Relaxed point defects in Sc4ZnGeS12Ga2 (P21)

Each is one defect in a periodic cell, named by the atoms that it adds and removes. Nearby atoms may have rearranged, and its site needn't be the most stable one. Unless it was free, the lattice is the bulk crystal's, which may come from another functional.

S in place of one Ga atom (Ga7Ge4S49Sc16Zn4, charge +2, atomic moments summing to 0.7 μB), loosely relaxed in r2SCAN:
80
Lattice="-7.4184 0 -10.0426 7.4469 0 -10.0377 7.4326 -12.3532 0.0024" pbc="T T T"
S 6.568 -10.997 -19.803
Sc 2.766 -4.72 -18.658
S 4.656 -4.955 -16.791
S 0.961 -4.94 -16.774
S 4.68 -10.184 -16.553
S 8.414 -10.197 -16.597
Sc 4.68 -7.538 -16.514
S 0.951 -1.46 -15.351
Ga 2.821 -9.854 -15.195
Ga 6.468 -9.825 -15.18
Ga 0.953 -3.698 -14.88
Ga 4.664 -3.677 -14.919
S 2.805 -7.607 -14.824
S 6.574 -7.6 -14.794
S -0.907 -4.034 -13.569
S 2.818 -4.049 -13.577
S 6.511 -4.042 -13.577
Sc 2.779 -1.468 -13.621
Sc -0.869 -1.425 -13.608
S 2.82 -11.151 -13.341
S 6.523 -11.112 -13.344
S 10.26 -11.149 -13.304
S 0.974 -1.181 -11.791
S -2.775 -1.229 -11.711
S 4.654 -1.215 -11.708
Sc 0.921 -11.009 -11.489
Sc 4.691 -10.926 -11.472
S 1.004 -8.343 -11.549
S 4.592 -8.306 -11.527
S 8.432 -8.345 -11.525
Sc 8.295 -10.984 -11.434
Sc 12.177 -10.924 -11.397
Ge 2.788 -8.653 -10.271
S 0.935 -4.808 -10.281
S 8.367 -4.839 -10.27
S -2.773 -4.643 -10.348
S 4.661 -4.631 -10.348
Zn -0.882 -8.715 -10.179
Zn 6.512 -8.717 -10.182
Ge 10.221 -8.655 -10.243
Zn 0.928 -2.512 -9.937
Zn 8.358 -2.543 -9.932
S 6.486 -10.998 -9.772
Ge -2.765 -2.468 -9.831
Ge 4.669 -2.459 -9.824
S 2.804 -10.818 -9.726
S 10.23 -10.83 -9.726
Sc -0.883 -4.768 -8.603
Sc 6.561 -4.776 -8.597
Sc 2.75 -4.704 -8.641
S -4.576 -2.125 -8.576
S 2.856 -2.117 -8.569
S -0.974 -2.151 -8.549
S 6.459 -2.158 -8.542
S 2.808 -7.401 -8.374
S 10.24 -7.404 -8.371
S -0.951 -7.392 -8.326
S 6.526 -7.404 -8.319
S 0.969 -4.957 -6.721
S 4.617 -4.965 -6.724
Sc 0.82 -7.517 -6.601
Sc 4.767 -7.486 -6.586
S 4.592 -10.204 -6.508
S 8.353 -10.193 -6.487
Sc 8.36 -7.558 -6.48
S 0.935 -1.47 -5.311
S 2.812 -9.919 -5.247
S -2.775 -1.425 -5.247
S 4.655 -1.433 -5.24
Ga 6.571 -9.817 -5.105
S 2.798 -7.961 -4.754
Ga 0.938 -3.693 -4.825
Ga 4.651 -3.667 -4.844
S 6.474 -7.593 -4.748
Sc -0.882 -1.437 -3.565
Sc 2.755 -1.415 -3.565
S 2.798 -4.061 -3.528
S 6.474 -11.124 -3.292
S 0.938 -1.218 -1.742
S 4.585 -8.318 -1.464

S in place of one Ge atom (Ga8Ge3S49Sc16Zn4, charge +1, atomic moments summing to 0.7 μB), relaxed in r2SCAN:
80
Lattice="-7.4184 0 -10.0426 7.4469 0 -10.0377 7.4326 -12.3532 0.0024" pbc="T T T"
S 6.519 -11.029 -19.867
Sc 2.781 -4.759 -18.641
S 4.65 -4.963 -16.78
S 0.995 -4.947 -16.739
S 4.66 -10.201 -16.558
S 8.379 -10.194 -16.553
Sc 4.704 -7.579 -16.507
S 0.902 -1.461 -15.394
Ga 2.824 -9.852 -15.208
Ga 6.511 -9.865 -15.242
Ga 0.952 -3.677 -14.851
Ga 4.655 -3.647 -14.928
S 2.812 -7.604 -14.823
S 6.52 -7.631 -14.758
Sc 2.776 -1.34 -13.679
S -0.912 -4.019 -13.551
S 2.823 -3.984 -13.571
S 6.501 -3.989 -13.582
Sc -0.875 -1.394 -13.606
S 6.502 -11.113 -13.351
S 10.224 -11.102 -13.364
S 2.824 -11.132 -13.335
S 4.647 -1.134 -11.908
S 0.984 -1.205 -11.797
S -2.786 -1.223 -11.708
Sc 0.902 -10.979 -11.495
Sc 8.337 -10.973 -11.496
Sc 4.708 -10.903 -11.47
Sc 12.137 -10.922 -11.515
S 0.995 -8.337 -11.52
S 4.597 -8.283 -11.486
S 8.431 -8.333 -11.522
S -2.778 -4.654 -10.354
Ge 2.78 -8.662 -10.25
Ge 10.231 -8.656 -10.256
S 4.669 -4.534 -10.262
Zn -0.921 -8.734 -10.152
S 0.979 -4.871 -10.243
S 8.331 -4.851 -10.234
Zn 6.541 -8.73 -10.147
Zn 0.84 -2.604 -10.045
Zn 8.425 -2.58 -10.017
S 6.52 -11.015 -9.811
S 10.242 -10.829 -9.754
Ge -2.762 -2.481 -9.847
S 2.801 -10.829 -9.735
S 4.689 -2.561 -9.661
Sc -0.899 -4.843 -8.577
S -0.962 -2.184 -8.566
S -4.583 -2.143 -8.587
Sc 6.599 -4.92 -8.471
Sc 2.71 -4.84 -8.509
S 3.008 -2.199 -8.536
S 6.339 -2.228 -8.493
S 2.812 -7.431 -8.352
S 10.242 -7.413 -8.37
S -0.929 -7.403 -8.301
S 6.499 -7.424 -8.277
S 4.638 -4.965 -6.705
S 0.924 -4.935 -6.707
S 4.647 -10.182 -6.512
S 8.385 -10.199 -6.507
Sc 0.881 -7.598 -6.46
Sc 8.355 -7.607 -6.455
Sc 4.69 -7.58 -6.422
S 0.959 -1.452 -5.352
S -2.783 -1.411 -5.334
Ga 2.789 -9.827 -5.187
Ga 6.514 -9.848 -5.213
S 4.652 -1.434 -5.241
S 2.775 -7.585 -4.785
Ga 0.934 -3.668 -4.816
Ga 4.639 -3.671 -4.824
S 6.531 -7.619 -4.717
Sc -0.91 -1.354 -3.627
Sc 2.746 -1.375 -3.575
S 2.784 -4.011 -3.503
S 6.521 -11.083 -3.331
S 0.905 -1.207 -1.759
S 4.584 -8.291 -1.474

Zn in place of one S atom (Ga8Ge4S47Sc16Zn5, charge +2), loosely relaxed in r2SCAN:
80
Lattice="-7.4184 0 -10.0426 7.4469 0 -10.0377 7.4326 -12.3532 0.0024" pbc="T T T"
Sc 2.828 -4.758 -18.555
S 0.951 -4.957 -16.791
S 4.678 -4.962 -16.764
S 8.417 -10.209 -16.568
S 4.699 -10.191 -16.544
Sc 4.762 -7.57 -16.434
S 0.93 -1.465 -15.405
Ga 6.565 -9.881 -15.252
Ga 2.858 -9.856 -15.204
Ga 0.945 -3.692 -14.904
Ga 4.661 -3.657 -14.914
S 2.851 -7.615 -14.771
S 6.602 -7.66 -14.698
Sc -0.909 -1.451 -13.687
Sc 2.777 -1.413 -13.685
S -0.929 -4.045 -13.611
S 2.804 -4.019 -13.595
S 6.515 -4.015 -13.592
S 2.815 -11.156 -13.35
S 6.522 -11.141 -13.357
S 10.223 -11.125 -13.346
S 0.936 -1.358 -11.833
S -2.796 -1.278 -11.748
S 4.631 -1.231 -11.737
Sc 8.339 -11.291 -11.569
Sc 0.876 -11.013 -11.51
Sc 4.672 -10.985 -11.521
Sc 12.132 -10.897 -11.473
S 0.962 -8.373 -11.515
S 4.555 -8.36 -11.448
Zn 8.742 -6.814 -10.925
S 4.665 -4.686 -10.361
Ge 10.276 -8.509 -10.337
S 0.929 -4.905 -10.298
S 8.337 -4.758 -10.314
S -2.809 -4.703 -10.345
Ge 2.713 -8.705 -10.228
Zn -0.877 -8.784 -10.084
S 6.552 -11.076 -9.853
Zn 0.915 -2.626 -9.932
Ge -2.761 -2.519 -9.871
Ge 4.651 -2.501 -9.885
Zn 8.377 -2.29 -9.863
S 13.927 -11.076 -9.804
S 10.121 -10.669 -9.835
S 2.784 -10.883 -9.745
Zn 5.993 -8.935 -9.747
Sc -0.871 -4.872 -8.6
Sc 2.733 -4.78 -8.641
S -4.559 -2.159 -8.568
S -0.984 -2.212 -8.584
S 2.852 -2.165 -8.613
S 6.442 -2.2 -8.566
Sc 6.472 -4.807 -8.534
S 2.833 -7.446 -8.36
S -0.9 -7.433 -8.258
S 6.62 -7.384 -8.322
S 10.354 -7.4 -8.314
S 4.613 -4.985 -6.755
S 0.953 -4.952 -6.749
S 4.691 -10.191 -6.531
S 8.42 -10.198 -6.504
Sc 0.933 -7.585 -6.458
Sc 4.726 -7.576 -6.431
Sc 8.426 -7.604 -6.425
S 4.632 -1.451 -5.304
S -2.781 -1.416 -5.292
S 0.914 -1.447 -5.349
Ga 2.821 -9.865 -5.208
Ga 6.549 -9.865 -5.205
Ga 0.923 -3.677 -4.877
Ga 4.626 -3.691 -4.883
S 2.833 -7.626 -4.763
S 6.562 -7.631 -4.728
S 2.775 -4.032 -3.556
Sc -0.902 -1.398 -3.601
Sc 2.741 -1.402 -3.622
S 6.473 -11.118 -3.322
S 0.934 -1.224 -1.788
S 4.7 -8.308 -1.483

Zn in place of one S atom (Ga8Ge4S47Sc16Zn5, charge +4), loosely relaxed in r2SCAN:
80
Lattice="-7.4184 0 -10.0426 7.4469 0 -10.0377 7.4326 -12.3532 0.0024" pbc="T T T"
S 6.533 -11.049 -19.83
Sc 2.744 -4.551 -18.6
S 4.612 -4.928 -16.753
S 8.241 -10.2 -16.697
S 0.94 -4.992 -16.716
S 4.544 -10.128 -16.595
Sc 4.611 -7.487 -16.369
Ga 6.425 -9.869 -15.313
S 0.953 -1.47 -15.348
Ga 2.74 -9.855 -15.193
Ga 4.664 -3.679 -14.871
Ga 0.944 -3.707 -14.849
S 6.488 -7.657 -14.733
S 2.701 -7.616 -14.709
S -0.932 -4.051 -13.557
Sc -0.911 -1.469 -13.648
Sc 2.784 -1.498 -13.635
S 6.505 -4.063 -13.541
S 2.806 -4.03 -13.525
S 2.807 -11.155 -13.359
S 6.501 -11.131 -13.432
S 10.316 -10.795 -13.333
S 0.965 -1.229 -11.796
Sc 8.305 -11.171 -11.68
S 4.621 -1.256 -11.689
S -2.777 -1.198 -11.718
Sc 4.692 -10.922 -11.552
Sc 12.22 -11.101 -11.466
Sc 0.937 -11.046 -11.526
S 0.971 -8.354 -11.535
S 4.568 -8.27 -11.478
Ge 2.749 -8.661 -10.271
S 0.888 -4.787 -10.255
S -2.829 -4.57 -10.303
S 4.634 -4.616 -10.303
S 8.355 -4.79 -10.206
S 6.624 -10.936 -9.918
Zn -0.619 -8.801 -9.937
Zn 0.897 -2.504 -9.875
Zn 8.319 -2.49 -9.892
S 2.818 -10.83 -9.765
S 10.173 -10.796 -9.78
Zn 6.034 -8.799 -9.793
Ge 10.647 -8.724 -9.756
Ge 4.632 -2.456 -9.758
Ge -2.785 -2.39 -9.81
Sc -0.922 -4.71 -8.574
Sc 2.703 -4.684 -8.603
Sc 6.526 -4.717 -8.55
S -4.599 -2.01 -8.553
S -0.998 -2.084 -8.524
S 2.817 -2.08 -8.529
S 6.426 -2.108 -8.499
S 2.696 -7.398 -8.392
S -1.095 -7.35 -8.28
S 10.066 -7.322 -8.262
S 6.518 -7.346 -8.212
S 4.569 -10.225 -6.672
S 4.593 -4.96 -6.722
S 0.91 -4.949 -6.719
Sc 0.716 -7.528 -6.56
Sc 4.578 -7.508 -6.599
S 8.295 -10.142 -6.511
Sc 8.205 -7.571 -6.241
Ga 2.666 -9.97 -5.441
Ga 6.379 -10.036 -5.287
S 0.914 -1.482 -5.299
S 4.633 -1.445 -5.252
S -2.783 -1.42 -5.222
S 2.662 -7.643 -4.85
Ga 0.924 -3.716 -4.814
Ga 4.616 -3.687 -4.84
S 6.204 -7.803 -4.569
Sc -0.877 -1.48 -3.551
Sc 2.742 -1.44 -3.57
S 2.781 -4.056 -3.501
Zn 4.178 -8.387 -3.367
S 6.464 -11.152 -3.32
S 0.932 -1.224 -1.735
S 4.681 -8.072 -1.184

Zn in place of one S atom (Ga8Ge4S47Sc16Zn5, charge -2), relaxed in r2SCAN:
80
Lattice="-7.4184 0 -10.0426 7.4469 0 -10.0377 7.4326 -12.3532 0.0024" pbc="T T T"
S 6.509 -11.017 -19.825
Sc 2.724 -4.832 -18.377
S 0.859 -4.869 -16.676
S 4.723 -4.903 -16.675
S 8.386 -10.155 -16.534
S 4.64 -10.117 -16.502
Sc 4.626 -7.492 -16.376
S 0.962 -1.387 -15.36
Ga 2.801 -9.782 -15.155
Ga 6.513 -9.786 -15.221
Ga 0.936 -3.584 -14.82
Ga 4.681 -3.59 -14.849
S 6.565 -7.561 -14.742
S 2.787 -7.57 -14.637
S -0.954 -3.954 -13.563
Sc -0.928 -1.299 -13.623
Sc 2.759 -1.318 -13.584
S 2.811 -3.954 -13.538
S 6.547 -3.969 -13.531
S 6.485 -11.094 -13.402
S 10.286 -11.084 -13.357
S 2.779 -11.082 -13.324
S 8.075 -8.448 -11.911
S -2.78 -1.111 -11.863
S 0.939 -1.208 -11.812
S 4.653 -1.144 -11.694
Sc 0.897 -11.023 -11.456
Sc 4.72 -10.971 -11.478
Sc 8.337 -10.898 -11.522
Sc 12.118 -10.678 -11.456
S 1.038 -8.367 -11.489
S 4.581 -8.308 -11.486
Ge 9.971 -8.161 -10.572
S 4.673 -4.655 -10.397
Ge -2.778 -3.117 -10.38
S 0.913 -4.955 -10.252
Ge 2.816 -8.692 -10.225
Zn 6.515 -8.736 -10.186
S 8.46 -4.978 -10.207
Zn -0.799 -8.749 -10.101
Zn -2.786 -6.235 -10.134
Zn 8.477 -2.651 -9.968
Zn 0.858 -2.617 -10.01
S 10.197 -10.421 -9.896
Ge 4.685 -2.466 -9.883
S 6.525 -11.019 -9.807
S 2.811 -10.86 -9.712
S -4.402 -2.374 -8.793
S -1.127 -2.397 -8.813
Sc 2.775 -4.76 -8.664
S 2.839 -2.173 -8.656
Sc 6.562 -4.854 -8.633
S 6.504 -2.22 -8.63
S 2.823 -7.418 -8.359
Sc -0.802 -4.843 -8.432
S 6.559 -7.415 -8.301
S -0.954 -7.424 -8.236
S 10.252 -7.348 -8.042
S 4.643 -4.954 -6.772
S 1.027 -4.918 -6.686
S 4.681 -10.173 -6.505
S 8.389 -10.136 -6.465
Sc 4.737 -7.554 -6.493
Sc 0.908 -7.561 -6.45
Sc 8.4 -7.509 -6.393
S 4.653 -1.408 -5.366
S 0.918 -1.416 -5.326
Ga 2.82 -9.818 -5.189
Ga 6.527 -9.816 -5.165
S -2.763 -1.368 -5.225
Ga 4.652 -3.625 -4.919
S 2.823 -7.576 -4.804
Ga 0.957 -3.619 -4.809
S 6.497 -7.585 -4.71
Sc 2.822 -1.291 -3.601
S 2.835 -3.961 -3.533
Sc -0.872 -1.343 -3.538
S 6.502 -11.088 -3.292
S 0.97 -1.234 -1.745
S 4.934 -8.161 -1.618

Zn in place of one S atom (Ga8Ge4S47Sc16Zn5, charge +1, atomic moments summing to 0.6 μB), relaxed in r2SCAN:
80
Lattice="-7.4184 0 -10.0426 7.4469 0 -10.0377 7.4326 -12.3532 0.0024" pbc="T T T"
S 6.515 -11.034 -19.851
Sc 2.836 -4.817 -18.562
S 0.967 -4.949 -16.762
S 4.69 -4.967 -16.743
S 4.692 -10.208 -16.552
S 8.41 -10.22 -16.575
Sc 4.743 -7.581 -16.465
S 0.941 -1.47 -15.364
Ga 6.555 -9.89 -15.258
Ga 2.847 -9.869 -15.215
Ga 0.956 -3.698 -14.871
Ga 4.663 -3.675 -14.885
S 2.838 -7.626 -14.794
S 6.592 -7.668 -14.726
S -0.919 -4.046 -13.579
S 2.811 -4.024 -13.557
S 6.522 -4.028 -13.566
Sc -0.897 -1.444 -13.645
Sc 2.786 -1.41 -13.641
S 2.817 -11.162 -13.352
S 6.526 -11.142 -13.361
S 10.224 -11.125 -13.349
S 0.945 -1.318 -11.794
S -2.783 -1.254 -11.718
S 4.644 -1.22 -11.714
S 4.522 -8.316 -11.552
Sc 8.345 -11.227 -11.542
Sc 0.882 -11.001 -11.501
Sc 4.682 -10.93 -11.513
Sc 12.126 -10.842 -11.471
S 0.971 -8.364 -11.535
Zn 8.164 -7.119 -10.884
Ge 10.224 -8.419 -10.418
Ge 2.742 -8.677 -10.256
S 0.943 -4.873 -10.271
S 8.382 -4.9 -10.28
S -2.775 -4.7 -10.333
S 4.674 -4.682 -10.337
Zn -0.883 -8.742 -10.118
Zn 6.314 -8.721 -10.145
S 6.549 -10.95 -9.867
S 10.152 -10.624 -9.862
Zn 0.923 -2.594 -9.9
Ge -2.765 -2.521 -9.853
Ge 4.666 -2.497 -9.865
Zn 8.361 -2.465 -9.919
S 2.802 -10.852 -9.753
Sc -0.863 -4.849 -8.578
Sc 2.751 -4.768 -8.613
S -4.587 -2.202 -8.587
S -0.989 -2.189 -8.561
S 2.871 -2.156 -8.585
S 6.466 -2.208 -8.567
Sc 6.514 -4.824 -8.521
S 2.83 -7.432 -8.376
S -0.904 -7.414 -8.274
S 6.561 -7.396 -8.312
S 10.34 -7.413 -8.303
S 0.963 -4.956 -6.725
S 4.63 -4.989 -6.73
S 4.682 -10.214 -6.528
S 8.412 -10.211 -6.511
Sc 0.925 -7.601 -6.477
Sc 4.716 -7.6 -6.46
Sc 8.408 -7.606 -6.452
S 0.926 -1.466 -5.324
S 4.646 -1.454 -5.269
S -2.777 -1.433 -5.262
Ga 2.819 -9.878 -5.214
Ga 6.543 -9.879 -5.209
Ga 4.637 -3.697 -4.859
S 2.82 -7.637 -4.786
Ga 0.937 -3.694 -4.843
S 6.55 -7.643 -4.746
Sc -0.892 -1.404 -3.574
Sc 2.75 -1.407 -3.59
S 2.79 -4.036 -3.525
S 6.485 -11.13 -3.322
S 0.94 -1.233 -1.761
S 4.719 -8.282 -1.525

Zn in place of one S atom (Ga8Ge4S47Sc16Zn5, charge -1, atomic moments summing to 0.7 μB), relaxed in r2SCAN:
80
Lattice="-7.4184 0 -10.0426 7.4469 0 -10.0377 7.4326 -12.3532 0.0024" pbc="T T T"
S 6.522 -11.031 -19.843
Sc 2.706 -4.762 -18.416
S 0.869 -4.87 -16.696
S 4.696 -4.903 -16.699
S 8.395 -10.143 -16.552
S 4.653 -10.109 -16.534
Sc 4.663 -7.489 -16.419
S 0.955 -1.383 -15.388
Ga 2.8 -9.768 -15.201
Ga 6.528 -9.776 -15.248
Ga 4.676 -3.593 -14.86
Ga 0.932 -3.581 -14.833
S 6.562 -7.558 -14.737
S 2.787 -7.544 -14.732
Sc -0.937 -1.278 -13.653
S 2.805 -3.95 -13.551
S -0.957 -3.93 -13.576
Sc 2.755 -1.324 -13.63
S 6.544 -3.961 -13.542
S 10.273 -11.082 -13.352
S 2.781 -11.048 -13.355
S 6.516 -11.039 -13.392
S -2.775 -1.077 -11.886
S 0.935 -1.232 -11.837
S 4.663 -1.199 -11.733
S 8.349 -8.408 -11.617
Sc 0.907 -11.006 -11.492
Sc 8.32 -11.003 -11.517
Sc 4.705 -10.941 -11.504
Sc 12.132 -10.9 -11.473
S 0.988 -8.344 -11.496
S 4.587 -8.279 -11.497
S 4.667 -4.649 -10.392
Ge -2.771 -3.067 -10.389
Ge 2.797 -8.655 -10.244
Zn 6.511 -8.734 -10.159
Ge 10.094 -8.666 -10.205
S 0.901 -4.936 -10.233
S 8.451 -4.938 -10.222
Zn -0.846 -8.764 -10.082
Zn -2.714 -6.098 -10.055
Zn 0.86 -2.605 -10.003
Zn 8.469 -2.612 -9.979
Ge 4.681 -2.468 -9.87
S 6.509 -11.019 -9.823
S 10.23 -10.887 -9.805
S 2.804 -10.825 -9.742
S -4.405 -2.328 -8.806
S -1.125 -2.349 -8.816
Sc 2.776 -4.745 -8.656
S 2.838 -2.154 -8.654
Sc 6.559 -4.826 -8.638
S 6.501 -2.193 -8.631
S 2.815 -7.399 -8.362
Sc -0.778 -4.773 -8.387
S -0.946 -7.39 -8.253
S 6.534 -7.393 -8.297
S 10.248 -7.332 -8.197
S 4.645 -4.937 -6.77
S 1.048 -4.911 -6.663
S 4.668 -10.162 -6.522
S 8.383 -10.126 -6.505
Sc 4.716 -7.534 -6.484
Sc 0.922 -7.544 -6.448
Sc 8.364 -7.498 -6.433
S 4.652 -1.383 -5.384
S 0.925 -1.409 -5.345
Ga 2.82 -9.814 -5.192
Ga 6.518 -9.814 -5.202
S -2.763 -1.369 -5.249
Ga 4.647 -3.601 -4.925
S 2.818 -7.575 -4.789
Ga 0.968 -3.607 -4.793
S 6.501 -7.591 -4.707
Sc -0.862 -1.34 -3.572
Sc 2.822 -1.269 -3.619
S 2.846 -3.933 -3.521
S 6.495 -11.069 -3.31
S 0.969 -1.21 -1.768
S 4.602 -8.191 -1.377

Zn in place of one Ga atom (Ga7Ge4S48Sc16Zn5, charge -1), relaxed in r2SCAN:
80
Lattice="-7.4184 0 -10.0426 7.4469 0 -10.0377 7.4326 -12.3532 0.0024" pbc="T T T"
S 6.538 -11.004 -19.851
Sc 2.761 -4.751 -18.633
S 4.654 -4.96 -16.766
S 0.974 -4.943 -16.761
S 4.681 -10.2 -16.567
S 8.371 -10.208 -16.555
Sc 4.7 -7.579 -16.507
Ga 2.806 -9.861 -15.252
S 0.943 -1.456 -15.347
Ga 6.519 -9.865 -15.248
Ga 0.956 -3.694 -14.876
Ga 4.664 -3.664 -14.898
S 2.824 -7.614 -14.832
S 6.533 -7.632 -14.771
S -0.917 -4.017 -13.575
S 2.813 -4.015 -13.561
S 6.517 -4.009 -13.564
Sc -0.874 -1.408 -13.601
Sc 2.771 -1.381 -13.607
S 2.833 -11.136 -13.356
S 6.509 -11.117 -13.355
S 10.248 -11.136 -13.354
S 0.955 -1.216 -11.778
S -2.778 -1.231 -11.701
S 4.648 -1.237 -11.695
Sc 0.881 -10.991 -11.536
Sc 8.348 -10.984 -11.504
Sc 4.702 -10.905 -11.477
Sc 12.167 -10.912 -11.503
S 1 -8.336 -11.537
S 4.6 -8.308 -11.499
S 8.44 -8.345 -11.525
S 0.938 -4.834 -10.259
S 8.369 -4.842 -10.254
S 4.66 -4.653 -10.329
S -2.774 -4.646 -10.334
Zn -0.894 -8.717 -10.15
Ge 2.78 -8.654 -10.246
Ge 10.234 -8.654 -10.244
Zn 6.54 -8.725 -10.135
Zn 8.356 -2.553 -9.928
Zn 0.927 -2.544 -9.931
S 6.523 -11.018 -9.823
S 2.793 -10.829 -9.756
S 10.246 -10.829 -9.753
Ge -2.762 -2.476 -9.821
Ge 4.672 -2.482 -9.819
Sc -0.877 -4.82 -8.57
Sc 6.554 -4.833 -8.552
Sc 2.755 -4.748 -8.592
S -4.576 -2.135 -8.571
S 2.858 -2.134 -8.567
S -0.972 -2.165 -8.544
S 6.46 -2.171 -8.541
S 2.81 -7.403 -8.376
S 10.244 -7.404 -8.373
S -0.926 -7.388 -8.303
S 6.506 -7.394 -8.297
S 4.628 -4.969 -6.733
S 0.95 -4.941 -6.715
S 4.603 -10.19 -6.556
S 8.425 -10.197 -6.545
Sc 0.911 -7.6 -6.478
Sc 8.306 -7.651 -6.437
Sc 4.721 -7.636 -6.429
S 0.933 -1.453 -5.308
Ga 2.814 -9.865 -5.214
Zn 6.507 -9.861 -5.237
S -2.779 -1.423 -5.243
S 4.659 -1.425 -5.242
Ga 4.644 -3.677 -4.876
S 2.774 -7.617 -4.792
Ga 0.937 -3.682 -4.826
S 6.518 -7.568 -4.742
Sc -0.886 -1.354 -3.554
Sc 2.756 -1.381 -3.568
S 2.801 -4.015 -3.524
S 6.49 -11.12 -3.306
S 0.952 -1.225 -1.735
S 4.592 -8.301 -1.469

Zn in place of one Ge atom (Ga8Ge3S48Sc16Zn5, charge -2), relaxed in r2SCAN:
80
Lattice="-7.4184 0 -10.0426 7.4469 0 -10.0377 7.4326 -12.3532 0.0024" pbc="T T T"
S 6.537 -11.022 -19.855
Sc 2.735 -4.725 -18.661
S 0.967 -4.959 -16.767
S 4.648 -4.967 -16.781
S 4.661 -10.199 -16.556
S 8.383 -10.201 -16.55
Sc 4.703 -7.557 -16.525
S 0.965 -1.441 -15.323
Ga 6.519 -9.864 -15.247
Ga 2.814 -9.849 -15.215
Ga 0.975 -3.677 -14.904
Ga 4.653 -3.68 -14.91
S 2.808 -7.609 -14.844
S 6.526 -7.635 -14.779
S -0.908 -4.021 -13.598
S 2.813 -4.029 -13.568
S 6.511 -4.039 -13.581
Sc -0.851 -1.423 -13.598
Sc 2.821 -1.388 -13.552
S 6.505 -11.116 -13.355
S 10.236 -11.117 -13.358
S 2.824 -11.14 -13.346
S 0.948 -1.218 -11.765
S -2.782 -1.243 -11.703
S 4.652 -1.22 -11.744
Sc 0.901 -11.013 -11.498
Sc 8.341 -11.017 -11.499
Sc 12.138 -11.024 -11.493
Sc 4.705 -10.935 -11.471
S 1.004 -8.358 -11.527
S 8.436 -8.363 -11.529
S 4.601 -8.341 -11.502
Ge 10.236 -8.677 -10.263
S 0.911 -4.812 -10.287
S 4.651 -4.777 -10.292
S 8.393 -4.82 -10.289
S -2.778 -4.647 -10.336
Zn -0.912 -8.739 -10.159
Ge 2.79 -8.655 -10.236
Zn 6.537 -8.721 -10.13
Zn 0.97 -2.516 -9.864
Zn 8.305 -2.522 -9.869
S 6.519 -11.021 -9.813
Ge -2.765 -2.478 -9.81
Zn 4.667 -2.479 -9.767
S 2.802 -10.838 -9.739
S 10.235 -10.844 -9.739
Sc 2.809 -4.615 -8.666
Sc -0.854 -4.799 -8.597
Sc 6.492 -4.686 -8.645
S -4.57 -2.127 -8.566
S -0.986 -2.162 -8.538
S 6.548 -2.201 -8.451
S 2.762 -2.149 -8.482
S 2.791 -7.414 -8.372
S 10.244 -7.414 -8.389
S -0.935 -7.397 -8.316
S 6.519 -7.396 -8.295
S 0.947 -4.961 -6.727
S 4.634 -4.959 -6.73
S 4.648 -10.192 -6.511
S 8.378 -10.199 -6.505
Sc 0.903 -7.565 -6.503
Sc 8.324 -7.561 -6.499
Sc 4.696 -7.541 -6.511
S -2.778 -1.438 -5.261
S 0.904 -1.443 -5.281
Ga 6.508 -9.85 -5.208
Ga 2.796 -9.833 -5.184
S 4.655 -1.407 -5.22
Ga 0.919 -3.679 -4.864
Ga 4.643 -3.656 -4.888
S 2.79 -7.594 -4.813
S 6.511 -7.622 -4.741
Sc 2.731 -1.404 -3.564
S 2.789 -4.015 -3.547
Sc -0.943 -1.413 -3.503
S 6.508 -11.1 -3.325
S 0.946 -1.219 -1.723
S 4.587 -8.343 -1.487

Zn in place of one Ge atom (Ga8Ge3S48Sc16Zn5, charge -1, atomic moments summing to 0.7 μB), relaxed in r2SCAN:
80
Lattice="-7.4184 0 -10.0426 7.4469 0 -10.0377 7.4326 -12.3532 0.0024" pbc="T T T"
S 6.535 -11.022 -19.862
Sc 2.758 -4.741 -18.641
S 0.977 -4.959 -16.755
S 4.652 -4.969 -16.775
S 4.661 -10.201 -16.563
S 8.382 -10.199 -16.551
Sc 4.703 -7.568 -16.518
Ga 6.515 -9.866 -15.25
S 0.955 -1.451 -15.337
Ga 2.817 -9.851 -15.218
Ga 0.971 -3.683 -14.884
Ga 4.653 -3.681 -14.903
S 2.808 -7.611 -14.839
S 6.526 -7.637 -14.775
S -0.913 -4.02 -13.586
S 2.815 -4.021 -13.558
S 6.507 -4.029 -13.572
Sc -0.861 -1.414 -13.603
Sc 2.817 -1.377 -13.565
S 6.502 -11.117 -13.358
S 10.233 -11.115 -13.36
S 2.825 -11.137 -13.346
S 0.946 -1.218 -11.776
S -2.782 -1.238 -11.714
S 4.651 -1.209 -11.746
Sc 0.902 -10.996 -11.502
Sc 8.339 -11.001 -11.504
Sc 12.138 -10.998 -11.501
Sc 4.705 -10.919 -11.476
S 1.002 -8.347 -11.525
S 4.603 -8.316 -11.494
S 8.436 -8.349 -11.527
Ge 10.235 -8.673 -10.26
S 0.918 -4.817 -10.275
S 8.391 -4.821 -10.271
S -2.777 -4.66 -10.341
S 4.659 -4.729 -10.258
Zn -0.913 -8.736 -10.159
Ge 2.788 -8.65 -10.238
Zn 6.539 -8.721 -10.134
Zn 0.924 -2.521 -9.889
Zn 8.375 -2.525 -9.898
S 6.519 -11.018 -9.817
Ge -2.76 -2.49 -9.832
Zn 4.652 -2.426 -9.773
S 2.802 -10.832 -9.744
S 10.235 -10.843 -9.749
Sc -0.865 -4.815 -8.582
Sc 6.518 -4.756 -8.597
Sc 2.785 -4.66 -8.626
S -4.553 -2.135 -8.569
S -0.995 -2.168 -8.542
S 2.741 -2.164 -8.523
S 6.563 -2.231 -8.522
S 2.795 -7.412 -8.368
S 10.242 -7.416 -8.383
S -0.934 -7.399 -8.312
S 6.516 -7.403 -8.29
S 0.941 -4.958 -6.718
S 4.634 -4.958 -6.725
S 4.647 -10.189 -6.517
S 8.378 -10.198 -6.504
Sc 0.898 -7.574 -6.492
Sc 4.692 -7.553 -6.491
Sc 8.33 -7.573 -6.484
S -2.78 -1.438 -5.265
S 0.91 -1.448 -5.293
Ga 6.506 -9.851 -5.21
Ga 2.795 -9.834 -5.187
S 4.655 -1.42 -5.25
Ga 4.641 -3.664 -4.873
S 2.787 -7.594 -4.808
Ga 0.919 -3.683 -4.848
S 6.513 -7.622 -4.736
Sc 2.737 -1.394 -3.571
S 2.789 -4.012 -3.536
Sc -0.941 -1.401 -3.519
S 6.51 -11.1 -3.328
S 0.944 -1.215 -1.735
S 4.587 -8.334 -1.484
